Relaxed structures from a DFT study of a C vacancy near the interface of SiO2 on 4H-SiC(11-20)

They can include metastable forms and reference structures, such as a clean host or a free molecule. Learned potentials proposed many of the starting structures, and made any amorphous part.

A periodic cell (C159H8O114Si212), relaxed in HSE06:
493
Lattice="10.6618 10.0772 0 -10.6618 10.0772 0 0.455 0.5969 26.1351" pbc="T T T"
C 8.127 12.167 0.541
C 4.618 7.016 0.627
Si 1.128 7.508 0.627
Si 6.396 7.59 0.648
C -4.176 9.48 0.619
C 6.503 9.48 0.582
Si -7.837 10.185 0.629
C -7.822 12.105 0.586
C -2.534 12.172 0.576
Si 4.613 5.134 0.715
C -6.095 7.02 0.67
Si -4.299 7.579 0.68
Si 8.18 10.262 0.696
C 2.766 11.999 0.715
Si 1.028 2.566 0.757
C 0.912 4.444 0.756
C -4.317 4.56 0.842
Si -0.771 5.251 0.82
C -0.67 7.089 0.778
C -9.554 9.469 0.756
Si -2.468 10.278 0.769
Si -4.308 12.769 0.794
Si 6.351 12.771 0.79
C 0.932 14.517 0.824
C -4.29 14.636 0.835
Si 4.574 15.196 0.753
Si -0.719 15.386 0.82
C -0.592 17.26 0.75
Si 0.984 12.596 0.85
Si 1.194 17.704 0.905
Si 2.751 10.064 0.986
C 2.041 6.962 2.149
Si -1.63 2.692 2.16
C 3.713 4.502 2.227
Si 1.939 5.101 2.207
C -3.388 7.082 2.248
C 7.291 7.088 2.226
Si 3.802 7.652 2.207
C 3.961 9.538 2.247
C -6.969 9.58 2.198
C 9.039 9.633 2.233
Si -10.513 10.213 2.226
Si -5.195 10.19 2.166
Si 5.616 10.199 2.155
Si -6.949 12.703 2.183
Si 3.702 12.689 2.234
Si -1.663 12.812 2.198
Si -1.595 17.824 2.24
C 0.131 2.016 2.261
C -1.641 4.577 2.307
Si -3.41 5.198 2.332
Si -6.932 7.673 2.258
Si -1.611 7.748 2.255
C -1.656 9.636 2.32
C -5.187 12.078 2.27
C 5.489 12.085 2.275
C 3.691 14.579 2.274
C -1.632 14.693 2.306
Si 1.92 15.194 2.313
Si -3.403 15.287 2.328
C 0.071 12.147 2.376
C 1.996 17.069 2.388
C 1.492 9.499 2.63
Si -0.031 10.367 2.877
Si 1.132 7.748 3.546
Si 2.922 10.213 3.645
Si -7.85 10.224 3.749
C -7.86 12.117 3.737
C 8.148 12.143 3.734
Si 1.025 2.67 3.778
C -4.308 4.553 3.832
C 1.038 4.562 3.771
Si -0.722 5.228 3.8
Si 4.587 5.171 3.776
C -6.05 7.072 3.79
C 4.635 7.059 3.762
C -0.688 7.162 3.768
Si -4.289 7.71 3.78
Si 6.401 7.718 3.763
C -9.618 9.588 3.767
C -4.35 9.592 3.751
C 6.429 9.6 3.751
Si -2.61 10.249 3.815
Si 8.173 10.253 3.778
C -2.549 12.149 3.764
C 2.793 12.104 3.782
Si -4.322 12.743 3.802
Si 6.366 12.742 3.795
C -4.308 14.631 3.823
Si -0.746 15.288 3.834
Si 4.581 15.251 3.804
C -0.733 17.184 3.796
Si 1.05 17.776 3.834
Si 1.014 12.784 3.862
C 1.029 14.648 3.857
C 1.919 7.164 5.213
C 0.141 2.061 5.316
Si -1.631 2.697 5.288
C -1.627 4.591 5.322
C 3.68 4.575 5.307
Si -3.409 5.205 5.34
Si 1.914 5.234 5.282
C -3.397 7.099 5.312
C 7.261 7.102 5.313
Si -6.96 7.716 5.319
Si -1.627 7.75 5.313
Si 3.711 7.721 5.27
C -6.985 9.604 5.304
C 3.676 9.605 5.264
C 9.043 9.619 5.314
Si -10.509 10.242 5.311
Si -5.224 10.238 5.307
Si 5.475 10.239 5.27
Si -0.039 10.352 5.295
C -5.213 12.133 5.33
C 5.469 12.129 5.321
Si 3.689 12.75 5.313
Si -6.987 12.759 5.292
Si -1.676 12.798 5.33
C 3.691 14.64 5.338
Si -3.425 15.289 5.345
Si -1.627 17.807 5.325
C -1.761 9.627 5.37
C 0.093 12.22 5.396
C -1.655 14.674 5.352
Si 1.923 15.286 5.368
C 1.929 17.175 5.366
Si 1.022 2.702 6.848
C 1.031 4.6 6.834
Si 4.572 5.211 6.843
C -6.073 7.097 6.849
C -0.743 7.118 6.838
C 4.58 7.105 6.819
Si -4.302 7.729 6.847
Si 6.358 7.73 6.835
Si 1.024 7.755 6.78
C 0.99 9.642 6.764
C 6.35 9.617 6.823
Si -7.869 10.247 6.845
Si 2.777 10.255 6.798
Si 8.132 10.253 6.836
C -7.87 12.143 6.833
C 2.785 12.146 6.842
C 8.133 12.149 6.831
C -4.301 4.575 6.869
Si -0.745 5.224 6.851
C -9.639 9.62 6.858
C -4.352 9.616 6.859
Si -2.593 10.256 6.885
C -2.561 12.151 6.863
Si -4.331 12.77 6.867
Si 1.01 12.793 6.901
Si 6.355 12.764 6.854
C -4.319 14.658 6.869
C 1.027 14.673 6.897
Si -0.752 15.296 6.877
Si 4.585 15.281 6.864
C -0.743 17.188 6.863
Si 1.032 17.809 6.88
C 1.912 7.125 8.337
Si 3.689 7.736 8.347
C 3.669 9.623 8.346
C 0.128 2.08 8.393
Si -1.647 2.699 8.377
C -1.636 4.588 8.381
C 3.683 4.584 8.379
Si -3.411 5.214 8.394
Si 1.913 5.226 8.374
C -3.407 7.109 8.379
C 7.248 7.11 8.373
Si -6.965 7.731 8.381
Si -1.634 7.74 8.377
C -6.991 9.618 8.387
C -1.66 9.628 8.388
C 9.012 9.627 8.378
Si -5.225 10.251 8.393
Si 0.115 10.262 8.357
Si 5.451 10.252 8.362
Si 10.788 10.26 8.388
C -5.217 12.147 8.403
C 5.458 12.145 8.389
C 0.116 12.152 8.42
Si -6.99 12.772 8.374
Si -1.66 12.776 8.397
Si 3.679 12.767 8.377
C -1.646 14.663 8.4
C 3.692 14.656 8.398
Si -3.421 15.293 8.396
Si 1.92 15.298 8.419
C 1.923 17.191 8.41
Si -1.639 17.814 8.387
Si 1.01 2.703 9.941
C -4.3 4.583 9.931
C 1.029 4.592 9.92
Si -0.745 5.22 9.91
Si 4.579 5.214 9.914
C -6.068 7.104 9.902
C -0.739 7.113 9.906
C 4.584 7.108 9.877
Si -4.295 7.735 9.912
Si 1.03 7.74 9.892
Si 6.36 7.736 9.902
C -9.658 9.633 9.932
C -4.322 9.625 9.921
C 1.007 9.63 9.898
C 6.338 9.625 9.904
Si -7.882 10.251 9.92
Si -2.546 10.256 9.924
Si 2.785 10.25 9.895
Si 8.117 10.256 9.909
C -7.882 12.144 9.901
C 2.783 12.142 9.902
C -2.552 12.151 9.933
C 8.118 12.151 9.914
Si -4.327 12.773 9.941
Si 6.343 12.771 9.931
C -4.308 14.662 9.931
C 1.027 14.662 9.95
Si -0.748 15.295 9.926
Si 4.587 15.288 9.929
C -0.741 17.19 9.919
Si 1.03 17.818 9.935
Si 1.009 12.774 9.957
C -1.628 4.589 11.442
C 3.692 4.572 11.45
C -3.38 7.113 11.437
C 1.927 7.115 11.429
C 7.276 7.113 11.431
Si -6.958 7.721 11.428
Si -1.61 7.744 11.447
Si 3.701 7.722 11.408
C -1.658 9.63 11.45
C 3.673 9.612 11.435
C 9 9.632 11.445
Si 5.437 10.26 11.44
Si -7 12.766 11.43
Si 3.665 12.765 11.43
C 0.107 2.092 11.503
Si -1.663 2.701 11.452
Si -3.405 5.216 11.459
Si 1.927 5.221 11.458
C -6.989 9.612 11.454
Si -5.225 10.26 11.455
Si 0.116 10.266 11.454
Si 10.775 10.27 11.47
C -5.224 12.152 11.481
C 0.106 12.165 11.512
C 5.442 12.152 11.472
Si -1.665 12.777 11.466
C 3.695 14.647 11.462
C -1.632 14.665 11.455
Si -3.409 15.293 11.459
Si 1.928 15.296 11.48
C 1.929 17.19 11.46
Si -1.615 17.822 11.453
C -6.011 7.044 12.896
C 4.647 7.045 12.879
Si -4.278 7.749 12.947
Si 6.38 7.749 12.939
C -7.934 12.121 12.907
C 2.731 12.12 12.907
C -4.284 4.579 13.011
C 1.079 4.632 13.031
Si -0.712 5.241 12.954
Si 4.594 5.168 12.993
C -0.706 7.122 12.986
Si 1.073 7.753 12.987
C -4.36 9.639 12.984
C 0.997 9.629 12.987
C 6.299 9.639 12.972
Si -7.902 10.241 12.986
Si -2.581 10.236 12.981
Si 2.762 10.241 12.972
Si 8.078 10.237 12.975
C -2.582 12.133 12.997
C 8.081 12.134 12.982
Si -4.337 12.773 13.034
Si 6.327 12.772 13.027
C -4.288 14.656 13.011
C 1.079 14.707 13.049
Si 4.597 15.244 13.004
Si -0.715 15.317 12.966
C -0.71 17.2 12.995
Si 1.072 17.831 13.008
C 0.993 19.708 13.004
Si 1.011 2.734 13.056
Si 1.014 12.808 13.06
Si -1.689 2.743 14.427
Si -6.802 7.694 14.392
Si 3.858 7.692 14.377
Si -7.098 12.683 14.426
Si 3.568 12.681 14.428
Si -1.686 12.817 14.444
C -1.626 4.622 14.46
Si -3.377 5.312 14.486
C -3.399 7.172 14.494
C 2.075 7.217 14.51
C 7.257 7.172 14.488
Si -1.639 7.71 14.51
C -6.952 9.535 14.482
C 3.711 9.533 14.468
C -1.674 9.566 14.456
C 8.982 9.568 14.457
Si 0.034 10.226 14.493
Si 10.692 10.226 14.506
C -1.631 14.698 14.473
Si -3.382 15.389 14.488
C 2.077 17.295 14.526
Si -1.645 17.789 14.515
C 0.053 2.048 14.589
C 3.721 4.509 14.577
Si 1.991 5.338 14.578
Si -5.221 10.233 14.571
Si 5.44 10.231 14.56
C -5.311 12.13 14.559
C 0.06 12.125 14.588
C 5.355 12.128 14.553
C 3.724 14.584 14.59
Si 1.992 15.414 14.593
H -2.163 9.94 15.362
H 8.486 9.944 15.359
H -7.791 12.176 15.626
H 2.878 12.166 15.627
O -5.901 7.281 15.726
O 4.756 7.279 15.714
O -4.23 5.017 15.847
O 0.96 5.067 15.804
O -0.958 6.933 15.831
O -7.608 9.489 15.789
O -4.463 9.48 15.823
O 0.561 9.471 15.84
O 3.054 9.487 15.775
O 6.194 9.478 15.813
O 5.478 12.773 15.85
O -4.238 15.1 15.847
O 0.957 15.152 15.817
O -0.968 17.012 15.839
Si -0.644 5.325 15.892
Si 1.783 8.416 15.941
O 8.441 12.438 15.947
O -5.191 12.782 15.853
Si -0.649 15.406 15.903
O 0.557 19.544 15.853
O 0.318 2.445 15.98
Si -4.366 7.836 15.965
Si 6.29 7.835 15.957
O -2.196 12.428 15.971
O 0.342 12.523 15.974
Si -5.678 14.368 15.979
Si 4.994 14.359 15.987
Si 1.784 18.493 15.955
Si -0.996 2.827 16.929
Si -0.961 12.902 16.938
O -1.063 4.446 17.198
O -1.054 14.52 17.208
O 1.663 7.627 17.334
O 1.677 17.694 17.344
O 4.359 4.601 17.423
O -3.726 7.512 17.425
O 6.933 7.511 17.415
O 4.388 14.662 17.439
O -1.031 2.101 18.334
O -0.934 12.183 18.348
Si 1.736 7.787 18.937
Si -3.499 8.112 18.925
Si 7.158 8.133 18.907
Si 1.734 17.846 18.948
O -2.053 8.851 19.003
O 8.607 8.868 18.98
Si -6.105 14.334 18.981
Si 4.552 14.318 19
O 5.853 9.071 19.132
O -7.351 8.001 19.237
O 3.319 8.011 19.202
O -4.809 9.036 19.18
O -6.603 12.845 19.265
O 4.007 12.847 19.282
O 0.631 18.968 19.343
O 0.631 8.901 19.354
O -4.545 14.408 19.365
O 6.104 14.362 19.418
O -6.979 10.401 19.622
O 3.666 10.407 19.61
O 1.411 6.47 19.828
Si 4.401 9.018 19.835
O 1.396 16.524 19.831
Si -1.349 2.119 19.913
O 3.726 5.267 19.899
Si -6.266 9.004 19.873
Si -1.326 12.199 19.911
O 3.715 15.342 19.897
Si -0.818 9.2 20.015
Si -0.818 19.282 19.993
O -3.459 7.047 20.131
O 7.178 7.089 20.133
O -2.877 12.55 20.124
O 1.75 2.042 20.238
Si -7.334 11.812 20.235
O 7.767 12.514 20.213
Si 3.302 11.8 20.255
O 1.72 12.077 20.29
O -0.974 10.737 20.442
O 9.716 10.741 20.43
Si -3.775 13.777 20.64
O -0.478 3.206 20.721
Si 6.869 13.752 20.708
Si 2.469 5.708 20.802
O -0.488 13.262 20.785
Si 2.452 15.755 20.804
Si 1.004 2.996 21.304
O -2.925 14.955 21.32
O 1.727 4.431 21.436
O -2.923 4.855 21.359
O -0.897 8.43 21.426
O -6.087 8.645 21.436
O 4.601 8.659 21.392
Si 0.995 13.041 21.364
O -0.909 18.495 21.391
O 1.733 14.472 21.456
Si -3.476 6.347 21.587
Si -3.483 16.441 21.578
O -6.899 11.84 21.787
O 3.751 11.824 21.802
O -4.817 13.3 21.756
O 5.819 13.31 21.835
O 3.042 6.627 22.014
O 3.023 16.67 22.015
O -4.994 6.364 22.155
O 5.672 6.389 22.178
Si -6.254 7.35 22.389
Si 4.423 7.399 22.384
O -2.537 7.012 22.72
Si 5.013 12.23 22.703
Si -5.628 12.264 22.666
O -2.526 17.078 22.709
O 1.03 2.288 22.769
Si -1.642 8.347 22.848
O 1.025 12.327 22.829
Si -1.639 18.416 22.819
O -4.722 10.988 23.004
O 5.933 10.952 22.983
O -2.627 9.572 23.186
O 8.036 9.563 23.153
O -6.254 7.836 23.925
O 4.438 7.987 23.89
Si -3.442 10.731 23.95
Si 7.213 10.707 23.935
O -0.522 8.258 24.019
O -2.549 12.079 23.982
O 8.08 12.075 23.975
O -6.105 12.938 24.039
O -0.495 18.315 23.967
O -0.605 3.721 24.06
O 4.522 12.822 24.113
O -0.569 13.78 24.143
Si 0.875 3.086 24.163
Si 0.879 13.088 24.247
O 2.245 3.966 24.354
O 2.242 13.958 24.448
O -3.074 4.519 24.455
O -3.024 14.599 24.466
Si -2.001 3.28 24.775
Si -1.984 13.345 24.811
Si -7.002 13.693 25.13
Si 3.641 13.567 25.225
Si 3.954 8.239 25.401
Si -6.686 8.294 25.398
O -4.121 10.438 25.411
O 6.482 10.41 25.386
Si -0.317 19.012 25.406
O 4.36 5.03 25.537
Si -2.893 5.742 25.531
O -3.186 7.365 25.492
O 7.518 7.369 25.474
Si -0.344 8.897 25.491
O -6.76 9.931 25.501
O 9.235 10.109 25.511
Si -2.849 15.826 25.534
O 1.025 19.963 25.54
O 0.783 2.379 25.621
O 2.532 7.444 25.583
O -1.331 10.166 25.595
O 4.318 15.001 25.627
O -1.292 5.54 25.704
O 0.774 12.363 25.705
O -1.247 15.667 25.715
O 2.494 17.758 25.732
O 3.623 9.816 25.763
H -4.613 12.93 25.755
H 6.035 12.917 25.764
O 1.131 9.491 25.909
H 1.855 5.434 25.997
H 1.916 15.483 26.078

A periodic cell (C159H8O114Si212, charge -1, net moment 1 μB), relaxed in HSE06:
493
Lattice="10.6618 10.0772 0 -10.6618 10.0772 0 0.455 0.5969 26.1351" pbc="T T T"
C 8.14 12.204 0.541
C -4.191 9.519 0.627
C 6.525 9.514 0.589
Si -7.833 10.225 0.634
C -7.816 12.147 0.595
C 2.838 12.146 0.624
C -2.541 12.199 0.558
Si 4.599 5.192 0.726
C -6.085 7.07 0.677
C 4.614 7.071 0.651
Si -4.288 7.623 0.695
Si 6.391 7.625 0.664
Si -2.478 10.293 0.745
Si 8.194 10.298 0.701
Si 4.597 15.255 0.745
C -0.588 17.299 0.747
Si 1.042 2.641 0.778
C 0.951 4.523 0.793
C -4.297 4.603 0.847
Si -0.702 5.38 0.849
C -0.611 7.229 0.848
C -9.547 9.504 0.758
Si 2.853 10.242 0.809
Si 1.022 12.663 0.813
Si -4.314 12.801 0.791
Si 6.365 12.814 0.787
C 0.945 14.58 0.803
C -4.301 14.671 0.837
Si -0.718 15.424 0.812
Si 1.151 7.955 0.903
Si 1.2 17.739 0.905
C 1.497 9.662 1.97
Si 0.157 0.168 2.228
Si -1.615 2.736 2.156
C 3.71 4.543 2.242
C 7.297 7.115 2.233
Si 3.777 7.69 2.239
C -6.966 9.609 2.203
C 3.963 9.575 2.164
C 9.05 9.66 2.235
Si -5.192 10.221 2.171
Si 5.619 10.222 2.154
Si -6.947 12.744 2.192
Si 3.715 12.724 2.202
Si -1.662 12.844 2.171
Si -1.591 17.85 2.242
C 0.141 2.05 2.268
C -1.616 4.617 2.304
Si -3.389 5.229 2.34
Si 1.94 5.182 2.275
C -3.381 7.112 2.263
Si -6.925 7.705 2.262
Si -1.601 7.788 2.285
C -1.66 9.675 2.301
C -5.187 12.108 2.271
C 5.502 12.113 2.264
C 0.07 12.215 2.318
C 3.704 14.614 2.261
C -1.635 14.724 2.293
Si 1.929 15.225 2.303
Si -3.404 15.314 2.327
C 2.022 7.031 2.353
C 2.003 17.099 2.386
Si 0.027 10.392 2.654
Si 2.794 10.131 3.481
C -4.333 9.611 3.748
C 6.431 9.613 3.746
C -7.854 12.131 3.744
C 2.761 12.07 3.715
C -2.54 12.171 3.748
C 8.156 12.163 3.731
Si 1.029 2.682 3.795
C -4.3 4.568 3.832
C 1.037 4.559 3.819
Si -0.727 5.218 3.827
Si 4.591 5.191 3.785
C -6.045 7.089 3.793
C -0.719 7.131 3.821
C 4.647 7.08 3.782
Si -4.283 7.727 3.787
Si 1.109 7.65 3.832
Si 6.405 7.731 3.771
C -9.613 9.605 3.77
Si -7.844 10.241 3.752
Si -2.584 10.274 3.794
Si 8.174 10.272 3.775
Si -4.312 12.761 3.798
Si 1.006 12.786 3.822
Si 6.37 12.756 3.788
C -4.303 14.648 3.826
C 1.033 14.658 3.84
Si -0.74 15.299 3.823
Si 4.589 15.266 3.796
C -0.727 17.197 3.794
Si 1.054 17.792 3.833
C 3.628 9.586 5.2
Si 5.44 10.231 5.238
Si 0.058 10.278 5.18
C 0.14 2.056 5.328
Si -1.632 2.694 5.295
C -1.632 4.58 5.344
C 3.7 4.558 5.321
Si -3.409 5.206 5.346
Si 1.928 5.177 5.344
C -3.402 7.1 5.326
C 7.272 7.104 5.318
Si -6.957 7.721 5.317
Si -1.633 7.742 5.334
Si 3.707 7.705 5.292
C -6.975 9.609 5.304
C -1.707 9.626 5.326
C 9.043 9.623 5.312
Si -10.509 10.244 5.314
Si -5.208 10.242 5.3
C -5.199 12.132 5.328
C 5.458 12.123 5.304
Si 3.669 12.719 5.269
Si -6.972 12.753 5.296
Si -1.653 12.784 5.309
C 3.687 14.625 5.316
C -1.641 14.668 5.343
Si -3.413 15.289 5.343
Si -1.622 17.811 5.323
C 1.95 7.052 5.378
C 0.111 12.178 5.353
Si 1.925 15.283 5.352
C 1.933 17.177 5.363
C -6.074 7.089 6.847
C 4.594 7.097 6.836
Si -4.302 7.723 6.85
Si 1.029 7.728 6.848
Si 6.362 7.726 6.836
C -4.326 9.613 6.847
C 0.995 9.618 6.765
C 6.333 9.614 6.807
Si -7.863 10.242 6.843
Si 2.77 10.231 6.764
Si 8.121 10.248 6.827
C -7.866 12.134 6.838
C -2.545 12.146 6.849
C 2.786 12.127 6.819
C 8.125 12.14 6.833
Si 6.344 12.753 6.843
Si 1.02 2.68 6.865
C -4.307 4.566 6.869
C 1.024 4.563 6.877
Si -0.745 5.209 6.867
Si 4.582 5.204 6.85
C -0.744 7.104 6.864
C -9.635 9.614 6.859
Si -2.554 10.251 6.854
Si -4.316 12.764 6.861
Si 1.012 12.768 6.866
C -4.306 14.653 6.871
C 1.029 14.657 6.882
Si -0.745 15.289 6.867
Si 4.58 15.267 6.85
C -0.737 17.184 6.861
Si 1.036 17.804 6.876
C 3.668 9.612 8.332
Si 0.122 10.248 8.34
C 0.122 2.061 8.405
Si -1.652 2.687 8.379
C -1.641 4.575 8.394
C 3.689 4.574 8.388
Si -3.416 5.204 8.394
Si 1.915 5.209 8.397
C -3.41 7.099 8.384
C 1.917 7.107 8.391
C 7.253 7.104 8.377
Si -6.964 7.72 8.377
Si -1.636 7.729 8.387
Si 3.692 7.724 8.356
C -6.98 9.609 8.383
C -1.654 9.618 8.38
C 9.006 9.617 8.373
Si -5.209 10.244 8.382
Si 5.446 10.241 8.35
Si 10.785 10.247 8.387
C -5.208 12.14 8.398
C 0.122 12.141 8.404
C 5.454 12.135 8.383
Si -6.983 12.763 8.373
Si -1.651 12.767 8.384
Si 3.675 12.752 8.357
C 3.69 14.643 8.388
C -1.64 14.656 8.395
Si -3.414 15.286 8.394
Si 1.919 15.284 8.406
C 1.924 17.179 8.407
Si -1.637 17.806 8.384
Si 1.009 2.689 9.945
C -4.304 4.572 9.931
C 1.028 4.577 9.939
Si -0.746 5.208 9.918
Si 4.583 5.205 9.918
C -6.069 7.093 9.9
C -0.739 7.103 9.919
C 4.589 7.099 9.888
Si -4.296 7.725 9.912
Si 1.031 7.731 9.917
Si 6.363 7.728 9.903
C -9.655 9.62 9.93
C -4.318 9.616 9.918
C 1.006 9.621 9.898
C 6.336 9.617 9.899
Si -7.877 10.241 9.913
Si -2.541 10.247 9.912
Si 2.784 10.239 9.881
Si 8.114 10.246 9.905
C -7.879 12.134 9.901
C -2.546 12.143 9.924
C 2.783 12.132 9.89
C 8.114 12.14 9.918
Si -4.321 12.765 9.935
Si 1.01 12.762 9.942
Si 6.338 12.761 9.925
C -4.304 14.654 9.932
C 1.028 14.652 9.943
Si -0.745 15.286 9.92
Si 4.584 15.276 9.92
C -0.739 17.181 9.919
Si 1.032 17.806 9.93
C -3.381 7.103 11.439
C 1.928 7.105 11.45
C 7.278 7.106 11.434
Si -6.959 7.711 11.423
Si 3.701 7.713 11.412
C -1.657 9.622 11.446
C 3.671 9.603 11.429
C 9 9.623 11.443
Si -5.223 10.252 11.448
Si 0.117 10.258 11.449
Si 5.435 10.251 11.434
Si -6.998 12.758 11.428
Si 3.663 12.755 11.419
C 0.105 2.081 11.506
Si -1.665 2.691 11.453
C -1.63 4.578 11.45
C 3.694 4.563 11.455
Si -3.407 5.206 11.458
Si 1.927 5.211 11.468
Si -1.612 7.735 11.451
C -6.987 9.602 11.451
Si 10.775 10.259 11.465
C -5.222 12.144 11.477
C 5.439 12.142 11.469
C 0.107 12.157 11.505
Si -1.663 12.769 11.457
C 3.694 14.637 11.455
C -1.63 14.657 11.452
Si -3.407 15.286 11.458
Si 1.928 15.285 11.472
C 1.929 17.18 11.458
Si -1.614 17.813 11.45
C -6.012 7.035 12.894
C 4.648 7.037 12.886
Si -4.279 7.74 12.946
Si 6.38 7.741 12.941
C -7.933 12.113 12.906
C 2.729 12.112 12.899
C -4.287 4.57 13.011
C 1.078 4.623 13.042
Si -0.714 5.232 12.959
Si 4.595 5.16 12.995
C -0.708 7.114 12.994
Si 1.072 7.745 12.998
C -4.36 9.631 12.98
C 0.995 9.621 12.987
C 6.298 9.631 12.97
Si -7.901 10.233 12.981
Si -2.581 10.228 12.975
Si 2.761 10.232 12.964
Si 8.077 10.228 12.972
C -2.581 12.126 12.991
C 8.078 12.125 12.986
Si -4.336 12.766 13.03
Si 6.324 12.764 13.023
C -4.287 14.649 13.012
C 1.078 14.699 13.043
Si 4.595 15.235 12.996
Si -0.715 15.309 12.961
C -0.71 17.192 12.995
Si 1.072 17.822 13.004
C 0.994 19.698 13
Si 1.011 2.725 13.054
Si 1.012 12.8 13.052
Si -1.69 2.733 14.431
Si -6.803 7.686 14.388
Si 3.856 7.686 14.381
Si -7.097 12.676 14.424
Si 3.564 12.673 14.419
Si -1.687 12.811 14.436
C -1.63 4.614 14.467
Si -3.381 5.304 14.487
C -3.402 7.164 14.494
C 2.075 7.212 14.521
C 7.256 7.166 14.493
Si -1.642 7.704 14.513
C -6.951 9.528 14.477
C 3.71 9.527 14.464
C -1.676 9.559 14.453
C 8.981 9.56 14.454
Si 0.032 10.22 14.49
Si 10.691 10.219 14.498
C 5.351 12.121 14.55
C -1.631 14.691 14.469
Si -3.382 15.383 14.487
C 2.076 17.287 14.524
Si -1.645 17.782 14.514
C 0.055 2.041 14.584
C 3.721 4.502 14.581
Si 1.99 5.331 14.585
Si -5.221 10.226 14.565
Si 5.438 10.225 14.556
C -5.31 12.124 14.556
C 0.058 12.119 14.584
C 3.721 14.576 14.58
Si 1.99 15.407 14.587
H -2.166 9.937 15.358
H 8.487 9.937 15.356
H -7.787 12.167 15.625
H 2.873 12.162 15.618
O -5.903 7.276 15.726
O 4.754 7.276 15.719
O -4.237 5.012 15.847
O 0.958 5.067 15.812
O -0.964 6.927 15.837
O -7.609 9.485 15.784
O -4.465 9.475 15.819
O 0.558 9.468 15.84
O 3.052 9.489 15.771
O 6.193 9.475 15.812
O 5.474 12.769 15.846
O -4.237 15.092 15.849
O 0.957 15.144 15.813
O -0.967 17.005 15.838
O 0.556 19.542 15.848
Si -0.648 5.32 15.897
Si 1.783 8.417 15.946
O -5.189 12.773 15.852
Si -0.648 15.398 15.898
Si 1.782 18.49 15.949
O 0.331 2.441 15.97
Si -4.368 7.831 15.963
Si 6.287 7.832 15.962
O -2.202 12.423 15.963
O 8.454 12.424 15.956
O 0.336 12.515 15.972
Si -5.677 14.359 15.98
Si 4.986 14.354 15.978
Si -0.976 2.819 16.927
Si -0.969 12.895 16.934
O -1.059 4.436 17.201
O -1.056 14.513 17.203
O 1.664 7.64 17.346
O 1.668 17.701 17.343
O 4.36 4.595 17.423
O -3.724 7.513 17.421
O 6.919 7.512 17.426
O 4.362 14.667 17.421
O -0.97 2.093 18.333
O -0.957 12.177 18.344
Si 1.719 7.806 18.949
Si -3.507 8.124 18.919
Si 7.14 8.131 18.922
Si 1.718 17.878 18.944
O -2.066 8.869 19.006
O 8.587 8.869 18.988
Si -6.113 14.362 18.989
Si 4.544 14.355 18.988
O -7.373 8.055 19.233
O 3.292 8.054 19.232
O -4.818 9.05 19.155
O 5.837 9.066 19.156
O -6.663 12.9 19.305
O 3.995 12.893 19.3
O 0.607 18.994 19.332
O 0.608 8.914 19.359
O -4.551 14.41 19.367
O 6.104 14.404 19.373
O -6.941 10.446 19.623
O 3.702 10.446 19.628
O 1.397 6.479 19.826
O 1.388 16.557 19.829
Si -1.337 2.132 19.902
O 3.74 5.336 19.881
Si -6.264 9.031 19.868
Si 4.391 9.037 19.872
Si -1.333 12.213 19.913
O 3.722 15.403 19.872
Si -0.837 9.214 20.029
Si -0.839 19.293 19.998
O -3.483 7.066 20.128
O 7.16 7.089 20.148
O -2.879 12.573 20.139
O 7.777 12.558 20.137
O 1.727 1.999 20.278
Si -7.346 11.828 20.267
Si 3.307 11.831 20.271
O 1.72 12.083 20.285
O 9.68 10.751 20.438
O -0.985 10.753 20.452
O -0.478 3.211 20.733
Si -3.786 13.794 20.654
Si 6.876 13.784 20.654
Si 2.468 5.724 20.791
O -0.482 13.288 20.757
Si 2.456 15.792 20.789
Si 1.002 2.996 21.322
O -2.927 4.879 21.333
Si 0.999 13.067 21.343
O -2.949 14.975 21.346
O 1.754 4.419 21.398
O -0.919 8.437 21.431
O -6.078 8.661 21.426
O 4.576 8.675 21.43
O 1.746 14.494 21.415
O -0.917 18.507 21.395
Si -3.497 6.362 21.583
Si -3.507 16.462 21.605
O -6.913 11.849 21.817
O 3.746 11.863 21.819
O -4.841 13.314 21.752
O 5.825 13.319 21.763
O 3.017 6.633 22.015
O 3.014 16.703 22.009
O -5.018 6.367 22.148
O 5.649 6.416 22.208
Si -6.259 7.375 22.391
Si 4.386 7.411 22.422
O -2.575 7.032 22.717
Si -5.636 12.285 22.688
Si 5.024 12.289 22.692
O -2.547 17.117 22.721
O 1.025 2.327 22.801
O 1.031 12.381 22.814
Si -1.65 18.451 22.827
Si -1.666 8.357 22.86
O -4.725 11.015 23.02
O 5.936 11.014 23.006
O 8.037 9.612 23.144
O -2.642 9.598 23.167
O -6.254 7.88 23.919
O 4.345 7.953 23.935
Si 7.229 10.762 23.942
O -0.569 8.224 24.032
Si -3.435 10.754 23.96
O -2.554 12.113 23.97
O 8.101 12.131 23.961
O -6.109 12.981 24.049
O -0.502 18.355 23.969
O -0.589 3.79 24.083
O 4.56 12.977 24.061
O -0.576 13.824 24.119
Si 0.885 3.144 24.188
Si 0.891 13.165 24.222
O 2.253 4.021 24.362
O 2.247 14.06 24.393
O -3.024 4.584 24.476
O -3.029 14.634 24.466
Si -1.982 3.323 24.785
Si -1.984 13.378 24.802
Si 3.664 3.664 25.144
Si 3.664 13.716 25.169
Si -6.676 8.336 25.401
Si 3.934 8.351 25.447
O -4.134 10.469 25.415
O 6.518 10.465 25.394
Si -0.312 19.055 25.408
O 4.354 5.082 25.545
O -3.189 7.418 25.5
O 7.508 7.404 25.481
Si -0.323 8.926 25.475
O -6.758 9.973 25.501
O 9.246 10.159 25.506
Si -2.858 15.861 25.539
O 1.031 20.006 25.539
O 0.793 2.443 25.646
Si -2.849 5.805 25.556
O 3.737 9.983 25.605
O -1.395 10.157 25.562
O 4.343 15.148 25.568
O -1.246 5.669 25.741
O 1.092 9.622 25.744
O 0.806 12.444 25.673
O -1.251 15.707 25.71
O 2.503 17.802 25.729
H -4.629 12.966 25.757
H 6.051 12.978 25.753
O 2.53 7.694 25.877
H 1.917 5.551 26.065
H 1.924 15.571 26.065
